Relaxed structures from a DFT study of the basal 90° Shockley partial in GaN (P63mc)

They can include metastable forms and reference structures, such as a clean host or a free molecule. Learned potentials proposed many of the starting structures, and made any amorphous part.

A clean dipole's atoms and cell (144 Ga and 144 N atoms), relaxed in r2SCAN:
288
Lattice="17.3045 -15.5914 0.0772 15.7349 15.5914 0.0782 0 0 6.3672" pbc="T T T"
Ga 3.269 -2.412 0.034
N 7.871 4.864 0.042
Ga 17.41 -15.26 0.134
N 17.674 -13.313 0.112
Ga 19.527 -12.663 0.104
Ga 14.048 -12.643 0.11
N 14.121 -10.69 0.088
Ga 17.774 -10.054 0.091
Ga 12.294 -10.032 0.076
N 12.295 -8.085 0.058
Ga 14.121 -7.451 0.07
Ga 25.177 -7.436 0.125
N 14.075 -5.5 0.064
N 25.195 -5.467 0.148
N 12.111 -2.911 0.061
N 8.243 -0.374 0.135
N 13.685 -0.319 0.074
Ga 11.832 0.325 0.11
N 11.639 2.272 0.069
Ga 24.384 3.009 0.148
N 24.393 4.954 0.131
Ga 11.568 5.514 0.062
N 11.561 7.468 0.067
Ga 13.406 8.107 0.073
N 13.453 10.061 0.089
Ga 11.624 10.725 0.09
Ga 17.094 10.66 0.085
N 17.182 12.612 0.109
Ga 13.622 13.319 0.116
N 29.069 -2.918 0.195
Ga 25.382 -2.17 0.191
N 31.31 -0.333 0.212
N 27.962 2.307 0.182
N 3.793 -0.511 0.283
Ga 27.751 0.353 0.253
N 25.945 -0.29 0.356
N 5.251 -0.513 0.858
Ga 5.809 -2.428 1.419
N 21.862 -0.27 1.409
Ga 5.04 2.878 1.486
N 9.558 -8.093 1.624
Ga 11.38 -7.459 1.646
N 11.344 -5.51 1.643
Ga 9.507 -4.915 1.615
N 4.06 -3.098 1.619
N 9.412 -2.957 1.612
N 20.469 -2.884 1.647
Ga 16.695 -2.274 1.647
Ga 22.332 -2.155 1.62
N 16.444 -0.33 1.621
Ga 20.054 0.334 1.555
N 3.144 2.239 1.606
N 14.415 2.271 1.65
N 19.874 2.285 1.628
Ga 16.251 2.908 1.64
Ga 21.677 2.976 1.637
N 5.079 4.84 1.565
Ga 8.79 5.512 1.647
N 8.791 7.478 1.644
N 21.623 9.981 1.621
N 14.942 -13.305 1.705
Ga 16.777 -12.654 1.708
N 16.86 -10.702 1.687
Ga 20.549 -10.063 1.676
Ga 15.025 -10.048 1.679
N 15.038 -8.096 1.664
N 20.573 -8.1 1.677
Ga 16.872 -7.456 1.671
Ga 22.415 -7.415 1.681
N 16.829 -5.505 1.662
N 22.414 -5.436 1.685
Ga 14.982 -4.863 1.656
Ga 20.538 -4.829 1.669
Ga 26.155 -4.826 1.747
N 14.859 -2.913 1.653
Ga 11.198 -2.275 1.654
N 0.949 -0.352 1.657
N 10.883 -0.323 1.722
Ga 2.759 0.311 1.704
Ga 8.995 0.306 1.744
Ga 14.607 0.323 1.651
N 8.842 2.242 1.656
N 25.279 2.394 1.748
Ga 10.707 2.91 1.664
N 10.637 4.863 1.654
N 16.169 4.858 1.651
N 21.645 4.924 1.665
N 27.133 4.932 1.746
Ga 14.335 5.506 1.654
Ga 19.81 5.504 1.654
Ga 25.299 5.553 1.723
N 19.788 7.448 1.661
N 14.316 7.457 1.664
Ga 21.627 8.048 1.652
Ga 10.643 8.125 1.659
Ga 16.155 8.085 1.667
N 16.194 10.036 1.681
N 10.685 10.08 1.678
Ga 19.797 10.579 1.674
Ga 14.375 10.702 1.684
N 14.501 12.654 1.708
Ga 16.336 13.291 1.707
N 26.279 -2.884 1.784
Ga 28.173 -2.244 1.79
N 28.62 -0.32 1.841
Ga 30.452 0.335 1.816
Ga 27.086 2.98 1.768
Ga 25.029 0.436 1.959
Ga 5.42 0.299 2.831
N 6.729 -3.062 3.005
Ga 22.797 0.439 2.989
Ga 6.779 -4.995 3.122
N 5.924 2.192 3.075
N 12.294 -8.084 3.241
Ga 8.641 -7.495 3.212
N 8.622 -5.548 3.206
N 14.076 -5.501 3.247
Ga 12.235 -4.87 3.235
N 12.116 -2.917 3.238
N 17.638 -2.914 3.242
N 23.397 -2.748 3.245
Ga 8.508 -2.408 3.208
Ga 3.283 -2.34 3.199
Ga 13.935 -2.27 3.243
Ga 19.488 -2.253 3.23
N 13.702 -0.322 3.242
N 19.166 -0.323 3.154
Ga 17.336 0.315 3.211
N 11.657 2.275 3.248
N 17.154 2.265 3.231
N 22.561 2.395 3.229
Ga 7.845 2.832 3.221
Ga 13.501 2.919 3.243
Ga 18.978 2.912 3.222
N 7.843 4.815 3.227
N 13.415 4.868 3.246
N 18.91 4.864 3.244
Ga 6.01 5.507 3.176
Ga 11.575 5.515 3.242
Ga 17.079 5.491 3.246
N 11.563 7.468 3.249
N 17.692 -13.319 3.303
Ga 19.551 -12.674 3.295
Ga 14.045 -12.642 3.291
N 14.119 -10.689 3.271
N 19.622 -10.721 3.275
Ga 17.78 -10.057 3.275
Ga 12.293 -10.032 3.259
N 17.8 -8.103 3.264
N 23.329 -8.109 3.272
Ga 14.121 -7.451 3.253
Ga 19.64 -7.448 3.267
Ga 25.171 -7.432 3.308
N 19.609 -5.494 3.261
N 25.192 -5.465 3.331
Ga 17.749 -4.861 3.254
Ga 23.358 -4.743 3.277
N 3.662 -0.389 3.275
Ga 11.86 0.33 3.267
Ga 24.384 3.009 3.331
N 24.393 4.954 3.315
Ga 22.555 5.53 3.26
N 17.054 7.438 3.257
N 22.546 7.473 3.252
Ga 13.407 8.107 3.257
Ga 18.885 8.059 3.261
N 18.906 10 3.275
N 13.453 10.06 3.273
Ga 11.625 10.726 3.274
Ga 17.101 10.676 3.274
N 17.196 12.632 3.298
Ga 13.626 13.319 3.304
Ga 17.44 -15.267 3.355
N 29.071 -2.917 3.381
Ga 25.381 -2.17 3.374
N 31.328 -0.333 3.413
Ga 27.747 0.353 3.433
N 27.96 2.307 3.365
N 8.085 -0.497 3.51
N 25.942 -0.291 3.538
N 6.626 -0.484 4.112
Ga 5.969 -2.394 4.614
N 21.864 -0.269 4.593
Ga 20.056 0.334 4.738
Ga 5.051 2.875 4.721
N 9.559 -8.092 4.807
N 15.037 -8.095 4.847
Ga 11.382 -7.459 4.831
N 11.347 -5.511 4.827
N 16.828 -5.505 4.845
Ga 9.508 -4.921 4.808
Ga 14.981 -4.862 4.84
N 4.148 -2.978 4.784
N 9.412 -2.973 4.81
N 14.856 -2.911 4.838
N 20.47 -2.884 4.83
Ga 11.206 -2.291 4.83
Ga 16.692 -2.273 4.832
Ga 22.333 -2.154 4.804
N 16.435 -0.329 4.807
Ga 14.592 0.321 4.839
N 3.173 2.238 4.824
N 8.865 2.235 4.814
N 14.412 2.269 4.837
N 19.874 2.285 4.811
Ga 10.717 2.921 4.83
Ga 16.248 2.906 4.826
Ga 21.678 2.973 4.82
N 5.082 4.839 4.767
N 10.641 4.869 4.832
N 16.167 4.856 4.837
N 21.646 4.919 4.847
Ga 8.791 5.514 4.808
Ga 14.334 5.505 4.84
Ga 19.814 5.5 4.837
N 19.798 7.441 4.846
N 8.791 7.479 4.819
N 14.314 7.456 4.849
Ga 10.643 8.124 4.841
Ga 16.151 8.085 4.848
Ga 21.628 8.063 4.84
N 21.634 10.006 4.813
Ga 19.823 10.643 4.846
N 14.938 -13.302 4.885
Ga 16.772 -12.648 4.886
N 16.858 -10.699 4.867
Ga 20.552 -10.061 4.863
Ga 15.023 -10.047 4.862
N 20.574 -8.099 4.861
Ga 16.871 -7.456 4.853
Ga 22.416 -7.414 4.863
N 22.414 -5.436 4.868
Ga 20.539 -4.829 4.853
Ga 26.155 -4.827 4.931
N 1.063 -0.347 4.88
N 10.982 -0.336 4.864
Ga 2.953 0.298 4.911
Ga 9.165 0.299 4.923
N 25.279 2.394 4.931
N 27.133 4.932 4.929
Ga 25.299 5.554 4.906
N 16.189 10.035 4.859
N 10.685 10.08 4.861
Ga 14.375 10.705 4.867
N 14.509 12.659 4.892
Ga 16.349 13.302 4.893
N 26.277 -2.885 4.968
Ga 28.17 -2.244 4.972
N 28.609 -0.32 5.021
Ga 30.435 0.338 4.994
Ga 27.087 2.98 4.952
Ga 25.031 0.436 5.144
Ga 6.493 0.318 6.015
Ga 22.798 0.439 6.175
Ga 6.79 -4.978 6.326
N 6.752 -3.033 6.251
N 19.168 -0.323 6.336
N 6.082 2.224 6.261
N 17.798 -8.101 6.447
Ga 8.639 -7.499 6.397
N 8.621 -5.556 6.394
N 19.609 -5.495 6.444
Ga 12.235 -4.867 6.422
Ga 17.749 -4.862 6.437
N 17.639 -2.914 6.425
N 23.397 -2.749 6.429
Ga 8.514 -2.328 6.395
Ga 13.931 -2.268 6.431
Ga 19.489 -2.254 6.413
Ga 17.339 0.315 6.392
N 17.156 2.264 6.414
N 22.561 2.395 6.414
Ga 7.927 2.918 6.398
Ga 13.491 2.914 6.429
Ga 18.979 2.912 6.405
N 13.41 4.865 6.43
N 18.911 4.864 6.427
Ga 6.019 5.522 6.359
Ga 17.08 5.493 6.428
Ga 22.554 5.527 6.441
N 17.055 7.442 6.439
N 22.546 7.468 6.431
Ga 18.887 8.064 6.43
N 18.909 10.009 6.427
N 19.613 -10.713 6.454
N 23.332 -8.1 6.456
Ga 19.639 -7.448 6.451
Ga 23.359 -4.745 6.461

A clean dipole's atoms and cell (144 Ga and 144 N atoms), relaxed in r2SCAN:
288
Lattice="17.2198 -15.5896 -0.017 15.8447 15.5896 0.0254 0 0 6.3672" pbc="T T T"
Ga 17.363 -15.254 0.005
N 17.637 -13.308 -0.006
Ga 14.053 -12.59 -0.004
N 14.1 -10.643 -0.007
Ga 12.256 -10.031 0
N 12.252 -8.08 -0.005
Ga 14.079 -7.446 -0.005
N 14.038 -5.494 -0.001
N 25.142 -5.467 0.007
Ga 12.199 -4.866 -0.002
N 12.09 -2.908 0.013
N 17.61 -2.916 0
N 29.047 -2.899 0.005
Ga 3.239 -2.414 0.001
Ga 13.91 -2.265 0.011
Ga 25.086 -2.197 0.048
N 13.693 -0.313 0.035
N 31.379 -0.326 0.015
N 11.672 2.278 0.026
N 17.195 2.262 0.008
N 22.652 2.302 0.019
N 28.097 2.418 0.025
Ga 13.525 2.922 0.019
N 13.453 4.874 0.013
N 24.454 4.924 0.03
Ga 11.612 5.529 0.014
N 17.258 12.61 0.023
Ga 13.696 13.337 0.022
N 8.252 -0.375 0.096
N 24.569 -0.314 0.133
Ga 11.842 0.33 0.068
Ga 24.46 2.976 0.052
N 3.802 -0.518 0.243
N 5.257 -0.521 0.819
Ga 5.785 -2.435 1.384
N 21.836 -0.316 1.541
N 28.643 -0.281 1.541
Ga 5.08 2.873 1.456
N 5.125 4.833 1.539
N 21.693 9.97 1.537
N 14.912 -13.285 1.591
Ga 16.746 -12.648 1.595
N 16.824 -10.696 1.585
Ga 20.508 -10.075 1.565
Ga 14.994 -10.027 1.59
N 9.511 -8.102 1.58
N 15 -8.078 1.589
N 20.528 -8.116 1.579
Ga 11.335 -7.459 1.584
Ga 16.834 -7.451 1.585
Ga 22.371 -7.446 1.577
N 11.306 -5.508 1.587
N 16.792 -5.502 1.587
N 22.358 -5.481 1.6
Ga 9.47 -4.916 1.571
Ga 14.947 -4.858 1.59
Ga 20.49 -4.859 1.589
Ga 26.106 -4.785 1.586
N 4.033 -3.103 1.585
N 9.391 -2.957 1.572
N 14.837 -2.907 1.598
N 20.406 -2.917 1.597
N 26.195 -2.811 1.578
Ga 11.178 -2.273 1.607
Ga 16.671 -2.274 1.593
Ga 22.26 -2.216 1.591
Ga 28.129 -2.197 1.571
N 0.98 -0.358 1.615
N 16.464 -0.326 1.595
Ga 14.623 0.327 1.612
Ga 20.051 0.319 1.575
Ga 30.503 0.356 1.594
N 3.188 2.232 1.579
N 8.877 2.244 1.617
N 14.452 2.277 1.608
N 19.922 2.272 1.593
N 25.35 2.365 1.649
Ga 10.741 2.917 1.621
Ga 16.291 2.908 1.602
Ga 21.736 2.944 1.598
Ga 27.168 2.976 1.616
N 10.682 4.872 1.607
N 16.216 4.859 1.601
N 21.705 4.894 1.593
N 27.194 4.935 1.616
Ga 8.835 5.517 1.608
Ga 14.382 5.513 1.603
Ga 19.87 5.488 1.597
Ga 25.36 5.54 1.621
N 19.851 7.434 1.593
N 8.839 7.485 1.605
N 14.367 7.466 1.604
Ga 21.691 8.036 1.577
Ga 10.686 8.148 1.604
Ga 16.209 8.087 1.603
N 16.252 10.038 1.606
N 10.72 10.11 1.605
Ga 19.865 10.571 1.594
Ga 14.431 10.713 1.609
N 14.568 12.662 1.618
Ga 16.412 13.292 1.622
N 10.89 -0.32 1.679
Ga 2.783 0.307 1.668
Ga 9.006 0.307 1.703
Ga 24.949 0.457 1.953
Ga 5.432 0.295 2.798
N 6.705 -3.066 2.971
N 5.961 2.186 3.044
Ga 6.741 -5 3.09
Ga 22.838 0.424 3.086
Ga 17.391 -15.264 3.211
N 17.66 -13.316 3.183
Ga 19.514 -12.679 3.175
Ga 14.014 -12.625 3.18
N 14.08 -10.671 3.177
N 19.583 -10.728 3.163
Ga 17.745 -10.055 3.172
Ga 12.251 -10.019 3.175
N 12.253 -8.073 3.175
N 17.758 -8.103 3.175
N 23.3 -8.123 3.159
Ga 8.593 -7.504 3.169
Ga 19.597 -7.462 3.172
Ga 14.08 -7.439 3.177
Ga 25.139 -7.419 3.175
N 8.583 -5.555 3.163
N 14.04 -5.49 3.181
N 19.559 -5.51 3.179
N 25.164 -5.442 3.189
Ga 12.199 -4.868 3.179
Ga 17.708 -4.865 3.181
Ga 23.318 -4.769 3.174
N 12.095 -2.913 3.189
N 17.601 -2.916 3.187
N 29.015 -2.884 3.178
N 23.357 -2.772 3.174
Ga 8.485 -2.41 3.168
Ga 3.256 -2.344 3.167
Ga 13.915 -2.267 3.191
Ga 19.445 -2.271 3.18
Ga 25.363 -2.158 3.233
N 3.676 -0.399 3.24
N 13.711 -0.316 3.2
N 19.189 -0.33 3.181
N 31.394 -0.322 3.185
Ga 11.87 0.334 3.224
Ga 17.355 0.314 3.194
Ga 27.874 0.36 3.185
N 11.69 2.281 3.205
N 17.2 2.264 3.195
N 28.037 2.321 3.215
N 22.6 2.395 3.206
Ga 7.881 2.831 3.184
Ga 13.534 2.926 3.199
Ga 19.032 2.902 3.192
Ga 24.441 2.982 3.244
N 7.892 4.813 3.189
N 13.458 4.876 3.195
N 18.967 4.853 3.192
N 24.454 4.931 3.215
Ga 6.059 5.496 3.15
Ga 11.618 5.53 3.194
Ga 17.133 5.488 3.194
Ga 22.613 5.5 3.195
N 17.111 7.436 3.194
N 22.608 7.449 3.175
N 11.608 7.487 3.194
Ga 13.455 8.123 3.196
Ga 18.946 8.05 3.193
N 18.972 9.992 3.196
N 13.497 10.078 3.199
Ga 17.165 10.674 3.198
Ga 11.666 10.756 3.197
N 17.275 12.629 3.212
Ga 13.683 13.342 3.209
N 26.07 -0.319 3.328
N 8.085 -0.498 3.474
N 6.628 -0.489 4.084
Ga 5.944 -2.398 4.581
Ga 22.371 -7.445 4.745
N 22.359 -5.48 4.747
N 21.971 -0.286 4.703
N 28.778 -0.322 4.747
Ga 5.09 2.867 4.691
N 5.127 4.83 4.741
N 21.704 9.994 4.728
N 14.92 -13.279 4.766
Ga 16.748 -12.638 4.766
N 16.824 -10.689 4.762
Ga 20.511 -10.074 4.753
Ga 14.992 -10.025 4.763
N 9.511 -8.096 4.763
N 14.998 -8.077 4.767
N 20.53 -8.116 4.761
Ga 11.338 -7.461 4.77
Ga 16.833 -7.452 4.767
N 11.31 -5.511 4.771
N 16.79 -5.502 4.772
Ga 9.471 -4.925 4.763
Ga 14.944 -4.859 4.776
Ga 20.495 -4.851 4.764
Ga 26.107 -4.789 4.802
N 4.121 -2.986 4.752
N 9.391 -2.975 4.768
N 14.831 -2.907 4.785
N 20.422 -2.9 4.763
Ga 11.186 -2.289 4.782
Ga 16.666 -2.274 4.78
Ga 22.286 -2.218 4.75
Ga 28.15 -2.195 4.796
N 1.081 -0.35 4.838
N 10.99 -0.333 4.821
N 16.443 -0.328 4.781
Ga 14.602 0.326 4.8
Ga 20.115 0.319 4.752
Ga 30.551 0.357 4.783
N 3.215 2.23 4.798
N 8.899 2.236 4.776
N 14.446 2.276 4.794
N 19.931 2.268 4.787
N 25.349 2.373 4.831
Ga 10.751 2.928 4.787
Ga 16.286 2.907 4.786
Ga 21.741 2.945 4.805
Ga 27.171 3.015 4.807
N 10.686 4.878 4.785
N 16.214 4.858 4.785
N 21.707 4.893 4.796
N 27.197 4.956 4.793
Ga 8.836 5.52 4.769
Ga 14.38 5.513 4.788
Ga 19.874 5.486 4.785
Ga 25.358 5.548 4.803
N 19.86 7.428 4.778
N 8.84 7.487 4.779
N 14.365 7.465 4.787
Ga 10.688 8.148 4.786
Ga 16.206 8.087 4.783
Ga 21.692 8.05 4.763
N 16.246 10.038 4.783
N 10.723 10.11 4.793
Ga 19.892 10.634 4.767
Ga 14.43 10.717 4.789
N 14.574 12.67 4.795
Ga 16.425 13.304 4.804
N 26.199 -2.824 4.867
Ga 2.972 0.291 4.876
Ga 9.173 0.299 4.883
Ga 25.718 0.456 5.154
Ga 6.503 0.313 5.982
N 6.731 -3.039 6.215
N 6.119 2.221 6.232
N 19.573 -10.719 6.343
N 23.293 -8.109 6.342
Ga 6.751 -4.985 6.293
N 19.192 -0.333 6.334
Ga 22.764 0.34 6.347
Ga 27.82 0.456 6.291
Ga 6.065 5.514 6.333
N 18.974 10 6.349
Ga 19.488 -12.667 6.352
Ga 17.736 -10.052 6.357
N 17.757 -8.1 6.359
Ga 8.595 -7.503 6.355
Ga 19.599 -7.462 6.353
Ga 25.139 -7.435 6.359
N 8.583 -5.559 6.35
N 19.569 -5.508 6.357
Ga 17.713 -4.865 6.363
Ga 23.272 -4.832 6.359
N 23.22 -2.891 6.362
Ga 8.493 -2.331 6.355
Ga 19.459 -2.272 6.362
Ga 17.359 0.312 6.361
Ga 7.963 2.918 6.36
Ga 19.021 2.902 6.372
N 7.918 4.865 6.37
N 18.961 4.853 6.373
Ga 17.131 5.491 6.376
Ga 22.62 5.517 6.377
N 17.111 7.441 6.375
N 11.607 7.486 6.38
N 22.612 7.456 6.355
Ga 13.456 8.12 6.38
Ga 18.948 8.055 6.362
N 13.505 10.073 6.382
Ga 11.676 10.748 6.384
Ga 17.158 10.659 6.376

A clean dipole's atoms and cell (144 Ga and 144 N atoms), relaxed in r2SCAN:
288
Lattice="17.2551 -15.609 0.067 15.7919 15.609 0.0787 0 0 6.3672" pbc="T T T"
N 14.074 -5.507 0.06
N 12.162 -2.951 0.068
N 17.613 -2.911 0.083
Ga 13.936 -2.251 0.097
Ga 19.437 -2.28 0.084
N 19.248 -0.332 0.089
Ga 17.394 0.331 0.097
N 11.608 2.241 0.11
N 17.215 2.281 0.086
Ga 13.466 2.895 0.101
N 13.422 4.869 0.071
Ga 11.566 5.496 0.064
N 28.94 -2.858 0.155
N 13.671 -0.309 0.182
Ga 11.682 0.276 0.229
Ga 8.263 0.284 1.405
N 9.498 -3.111 1.515
Ga 6.057 -2.299 1.549
Ga 2.858 0.33 1.542
N 14.937 -13.223 1.625
Ga 16.812 -12.592 1.629
N 16.832 -10.67 1.637
Ga 20.501 -10.072 1.643
Ga 15.01 -10.015 1.631
N 9.544 -8.139 1.596
N 15.009 -8.086 1.637
Ga 11.364 -7.481 1.622
Ga 16.838 -7.441 1.648
N 11.367 -5.565 1.635
Ga 9.513 -4.995 1.575
N 4.203 -2.958 1.562
N 6.373 -0.361 1.569
N 0.961 -0.334 1.552
N 8.695 2.229 1.564
N 3.122 2.289 1.558
Ga 5.021 2.906 1.556
N 10.623 4.83 1.649
N 5.069 4.88 1.579
Ga 8.775 5.47 1.603
N 8.794 7.472 1.608
N 14.35 7.487 1.645
Ga 10.639 8.126 1.63
N 10.643 10.117 1.629
N 16.233 10.074 1.644
Ga 14.413 10.723 1.639
Ga 19.909 10.708 1.649
N 14.525 12.688 1.633
Ga 16.416 13.322 1.634
N 20.509 -8.113 1.654
Ga 22.358 -7.487 1.662
N 16.803 -5.5 1.66
N 22.328 -5.52 1.672
Ga 14.96 -4.852 1.654
Ga 20.469 -4.879 1.667
Ga 26.036 -4.86 1.683
N 14.877 -2.912 1.671
N 20.384 -2.925 1.676
N 26.003 -2.883 1.684
Ga 11.24 -2.397 1.674
Ga 16.683 -2.26 1.675
Ga 22.22 -2.291 1.678
Ga 27.868 -2.254 1.694
N 16.511 -0.312 1.686
N 21.987 -0.344 1.679
N 27.515 -0.28 1.696
Ga 14.653 0.341 1.701
Ga 20.126 0.31 1.684
Ga 25.523 0.351 1.684
Ga 30.799 0.519 1.705
N 14.453 2.293 1.683
N 19.952 2.257 1.679
N 25.4 2.292 1.686
Ga 10.601 2.825 1.671
Ga 16.285 2.93 1.677
Ga 21.762 2.908 1.679
Ga 27.177 3.013 1.697
N 21.708 4.849 1.674
N 16.211 4.884 1.664
N 27.181 4.931 1.699
Ga 14.359 5.519 1.655
Ga 19.873 5.504 1.669
Ga 25.338 5.552 1.684
N 19.854 7.445 1.66
Ga 16.201 8.115 1.652
Ga 21.684 8.091 1.666
N 21.71 10.018 1.659
N 10.859 -0.503 2.041
N 9.412 -0.491 2.739
N 6.894 -2.995 3.136
Ga 8.718 -2.381 3.092
N 3.631 -0.343 3.132
Ga 17.451 -15.257 3.219
N 17.637 -13.308 3.218
Ga 19.513 -12.661 3.221
Ga 14.074 -12.584 3.239
N 14.109 -10.665 3.225
N 19.563 -10.706 3.233
Ga 12.281 -10.018 3.211
Ga 17.751 -10.033 3.235
N 12.281 -8.102 3.215
N 17.749 -8.091 3.24
Ga 8.619 -7.525 3.19
Ga 19.59 -7.463 3.246
Ga 14.1 -7.441 3.231
N 8.634 -5.614 3.18
N 14.084 -5.512 3.246
Ga 6.829 -4.926 3.163
Ga 12.237 -4.904 3.237
N 28.942 -2.857 3.235
Ga 3.354 -2.285 3.151
Ga 5.564 0.292 3.162
N 5.892 2.267 3.16
Ga 7.802 2.834 3.178
N 7.843 4.837 3.199
N 13.433 4.889 3.25
Ga 6.011 5.5 3.178
Ga 11.569 5.498 3.229
N 11.574 7.486 3.222
N 17.109 7.47 3.248
Ga 13.425 8.125 3.235
Ga 18.952 8.104 3.248
N 18.98 10.047 3.236
N 13.449 10.105 3.229
Ga 17.172 10.715 3.235
Ga 11.613 10.755 3.204
N 17.27 12.669 3.229
Ga 13.614 13.331 3.206
N 23.284 -8.128 3.255
Ga 25.13 -7.483 3.271
N 19.55 -5.511 3.257
N 25.12 -5.492 3.287
Ga 17.703 -4.857 3.254
Ga 23.249 -4.883 3.269
N 12.187 -2.981 3.257
N 17.607 -2.908 3.269
N 23.19 -2.921 3.277
Ga 13.957 -2.271 3.264
Ga 19.433 -2.279 3.268
Ga 25.033 -2.257 3.288
N 13.811 -0.322 3.291
N 19.238 -0.331 3.278
N 24.707 -0.314 3.281
N 31.313 -0.321 3.273
Ga 17.373 0.328 3.29
Ga 22.85 0.317 3.273
N 11.66 2.264 3.251
N 17.208 2.279 3.276
N 22.681 2.26 3.265
N 28.055 2.377 3.303
Ga 13.497 2.93 3.263
Ga 19.036 2.911 3.272
Ga 24.465 2.963 3.265
N 18.967 4.86 3.262
N 24.445 4.893 3.264
Ga 17.126 5.516 3.26
Ga 22.602 5.507 3.263
N 22.589 7.434 3.256
Ga 11.98 0.322 3.369
Ga 27.801 0.485 3.479
Ga 9.28 0.246 4.645
N 4.182 -2.986 4.734
N 9.518 -3.038 4.715
Ga 6.035 -2.303 4.729
N 6.284 -0.448 4.683
N 0.956 -0.341 4.744
Ga 2.875 0.32 4.744
N 8.845 2.211 4.723
N 3.114 2.282 4.748
Ga 5.004 2.911 4.749
N 14.943 -13.297 4.808
Ga 16.782 -12.627 4.811
N 16.828 -10.688 4.82
Ga 20.497 -10.069 4.828
Ga 15.015 -10.01 4.815
N 9.539 -8.151 4.78
N 15.011 -8.083 4.823
N 20.506 -8.112 4.838
Ga 11.356 -7.485 4.808
Ga 22.355 -7.488 4.846
Ga 16.838 -7.435 4.831
N 11.358 -5.565 4.822
N 16.802 -5.495 4.845
Ga 9.521 -4.948 4.765
Ga 14.958 -4.847 4.842
Ga 11.27 -2.292 4.836
Ga 10.686 2.886 4.837
N 5.061 4.882 4.767
N 10.65 4.86 4.829
Ga 8.792 5.486 4.784
Ga 14.353 5.518 4.848
N 19.854 7.447 4.842
N 8.808 7.479 4.791
N 14.346 7.487 4.832
Ga 10.651 8.136 4.813
Ga 16.197 8.12 4.837
Ga 21.686 8.092 4.843
N 21.709 10.02 4.827
N 10.67 10.14 4.813
N 16.226 10.082 4.829
Ga 14.401 10.732 4.823
Ga 19.901 10.697 4.828
N 14.492 12.709 4.819
Ga 16.405 13.315 4.822
N 22.321 -5.522 4.856
Ga 20.466 -4.879 4.85
Ga 26.075 -4.823 4.867
N 14.866 -2.902 4.868
N 20.378 -2.926 4.858
N 26.121 -2.794 4.867
Ga 16.675 -2.257 4.866
Ga 22.21 -2.29 4.861
Ga 28.096 -2.267 4.878
N 11.185 -0.364 4.914
N 28.801 -0.383 4.883
N 16.476 -0.309 4.891
N 21.988 -0.341 4.864
Ga 14.592 0.327 4.932
Ga 20.131 0.312 4.865
Ga 25.596 0.444 4.859
Ga 30.563 0.373 4.883
N 14.426 2.284 4.875
N 19.963 2.259 4.861
N 25.337 2.392 4.87
Ga 16.268 2.92 4.866
Ga 21.776 2.91 4.863
Ga 27.135 3.06 4.878
N 16.203 4.877 4.85
N 21.716 4.851 4.858
N 27.176 4.962 4.882
Ga 19.878 5.505 4.851
Ga 25.324 5.54 4.867
N 8.783 -0.518 6.222
N 8.627 -5.616 6.346
Ga 6.811 -4.943 6.347
N 6.835 -3.038 6.326
Ga 8.64 -2.355 6.299
Ga 3.368 -2.288 6.328
N 3.676 -0.349 6.336
Ga 5.646 0.269 6.271
Ga 27.836 0.485 6.303
N 5.912 2.255 6.325
Ga 7.821 2.832 6.301
Ga 17.441 -15.255 6.395
N 17.634 -13.306 6.405
Ga 19.508 -12.657 6.404
Ga 14.076 -12.584 6.377
N 14.109 -10.666 6.402
N 19.561 -10.704 6.417
Ga 12.281 -10.02 6.399
Ga 17.749 -10.032 6.409
N 12.281 -8.104 6.399
N 17.749 -8.091 6.421
N 23.285 -8.128 6.437
Ga 8.617 -7.527 6.365
Ga 19.591 -7.463 6.431
Ga 25.131 -7.483 6.445
Ga 14.096 -7.438 6.413
N 19.552 -5.512 6.442
N 25.12 -5.491 6.444
Ga 12.228 -4.889 6.413
Ga 17.706 -4.858 6.438
Ga 23.249 -4.882 6.445
N 23.191 -2.918 6.445
Ga 25.035 -2.257 6.444
N 24.721 -0.311 6.445
N 7.848 4.834 6.358
N 18.97 4.862 6.443
Ga 6.016 5.501 6.357
Ga 17.129 5.517 6.438
N 22.584 7.438 6.44
N 11.573 7.485 6.411
N 17.111 7.47 6.427
Ga 13.422 8.127 6.421
Ga 18.955 8.104 6.434
N 18.986 10.048 6.427
N 13.448 10.106 6.417
Ga 17.176 10.715 6.42
Ga 11.612 10.755 6.423
N 17.279 12.669 6.411
Ga 13.611 13.331 6.429
N 31.304 -0.319 6.5
Ga 22.854 0.317 6.453
N 22.681 2.259 6.461
N 28.053 2.377 6.457
Ga 19.041 2.914 6.45
Ga 24.465 2.964 6.473
N 24.444 4.894 6.47
Ga 22.601 5.51 6.453
